Relaxed crystal structures

NaB3As (P-3m1), relaxed in r2SCAN+rVV10:
{"group": "P-3m1", "cell": {"a": 4.91, "c": 6.62}, "sites": [["B", "6i", 0.1172, 0.8828, 0.1077], ["As", "2d", "1/3", "2/3", 0.2515], ["Na", "2d", "2/3", "1/3", 0.3014]]}

NaLiSiB3 (R-3m), relaxed in r2SCAN+rVV10:
{"group": "R-3m", "cell": {"a": 4.847, "c": 24.381}, "sites": [["B", "18h", 0.8806, 0.1194, 0.0299], ["Si", "6c", 0, 0, 0.2612], ["Li", "6c", 0, 0, 0.3689], ["Na", "6c", 0, 0, 0.1319]]}

Na2LiSi2B6 (P-3m1), relaxed in r2SCAN+rVV10:
{"group": "P-3m1", "cell": {"a": 4.943, "c": 13.469}, "sites": [["Si", "2c", 0, 0, 0.0865], ["Si", "2d", "1/3", "2/3", 0.3268], ["B", "6i", 0.7835, 0.2165, 0.1476], ["B", "6i", 0.548, 0.452, 0.2546], ["Li", "2c", 0, 0, 0.2785], ["Na", "2d", "1/3", "2/3", 0.0689], ["Na", "2d", "2/3", "1/3", 0.44]]}

Na3Si2B6 (P-3m1), relaxed in r2SCAN+rVV10:
{"group": "P-3m1", "cell": {"a": 5.024, "c": 13.358}, "sites": [["Si", "2c", 0, 0, 0.0875], ["Si", "2d", "1/3", "2/3", 0.3221], ["B", "6i", 0.7827, 0.2173, 0.1458], ["B", "6i", 0.5497, 0.4503, 0.2531], ["Na", "2c", 0, 0, 0.3088], ["Na", "2d", "1/3", "2/3", 0.0698], ["Na", "2d", "2/3", "1/3", 0.441]]}

MgSiB3 (P-3m1), relaxed in r2SCAN+rVV10:
{"group": "P-3m1", "cell": {"a": 4.911, "c": 5.564}, "sites": [["B", "6i", 0.1177, 0.8823, 0.1344], ["Si", "2d", "1/3", "2/3", 0.3119], ["Mg", "2d", "2/3", "1/3", 0.2148]]}

KLiSiB3 (R-3m), relaxed in r2SCAN+rVV10:
{"group": "R-3m", "cell": {"a": 4.878, "c": 28.105}, "sites": [["B", "18h", 0.8811, 0.1189, 0.026], ["Si", "6c", 0, 0, 0.2712], ["Li", "6c", 0, 0, 0.3635], ["K", "6c", 0, 0, 0.1261]]}

Na3LiSi3B9 (R-3m), relaxed in r2SCAN+rVV10:
{"group": "R-3m", "cell": {"a": 4.982, "c": 56.282}, "sites": [["B", "18h", 0.1164, 0.8836, 0.0127], ["B", "18h", 0.55, 0.45, 0.0826], ["B", "18h", 0.7848, 0.2152, 0.1082], ["Si", "6c", 0, 0, 0.3595], ["Si", "6c", 0, 0, 0.4012], ["Si", "6c", 0, 0, 0.1251], ["Li", "6c", 0, 0, 0.4469], ["Na", "6c", 0, 0, 0.3004], ["Na", "6c", 0, 0, 0.065], ["Na", "6c", 0, 0, 0.1808]]}

KNa5Si4B12 (P3m1), relaxed in r2SCAN+rVV10:
{"group": "P3m1", "cell": {"a": 5.028, "c": 14.168}, "sites": [["Si", "1a", 0, 0, 0.0838], ["Si", "1a", 0, 0, 0.9188], ["Si", "1b", "1/3", "2/3", 0.3053], ["Si", "1c", "2/3", "1/3", 0.6972], ["B", "3d", 0.7827, 0.2173, 0.1389], ["B", "3d", 0.2173, 0.7827, 0.8637], ["B", "3d", 0.5499, 0.4501, 0.2402], ["B", "3d", 0.4502, 0.5498, 0.7625], ["Na", "1a", 0, 0, 0.2901], ["Na", "1a", 0, 0, 0.7118], ["Na", "1b", "1/3", "2/3", 0.0682], ["Na", "1c", "2/3", "1/3", 0.9363], ["K", "1c", "2/3", "1/3", 0.4401], ["Na", "1b", "1/3", "2/3", 0.5849]]}

NaLiSiB3 (R-3m), relaxed in r2SCAN+rVV10:
{"group": "R-3m", "cell": {"a": 4.99, "c": 21.665}, "sites": [["B", "18h", 0.8823, 0.1177, 0.033], ["Si", "6c", 0, 0, 0.2566], ["Na", "6c", 0, 0, 0.3985], ["Li", "6c", 0, 0, 0.1322]]}

NaLiSiB3 (P-3m1), relaxed in r2SCAN+rVV10:
{"group": "P-3m1", "cell": {"a": 4.818, "c": 8.236}, "sites": [["B", "6i", 0.1187, 0.8813, 0.0911], ["Si", "2d", "1/3", "2/3", 0.2185], ["Li", "2d", "2/3", "1/3", 0.0798], ["Na", "2d", "2/3", "1/3", 0.4016]]}
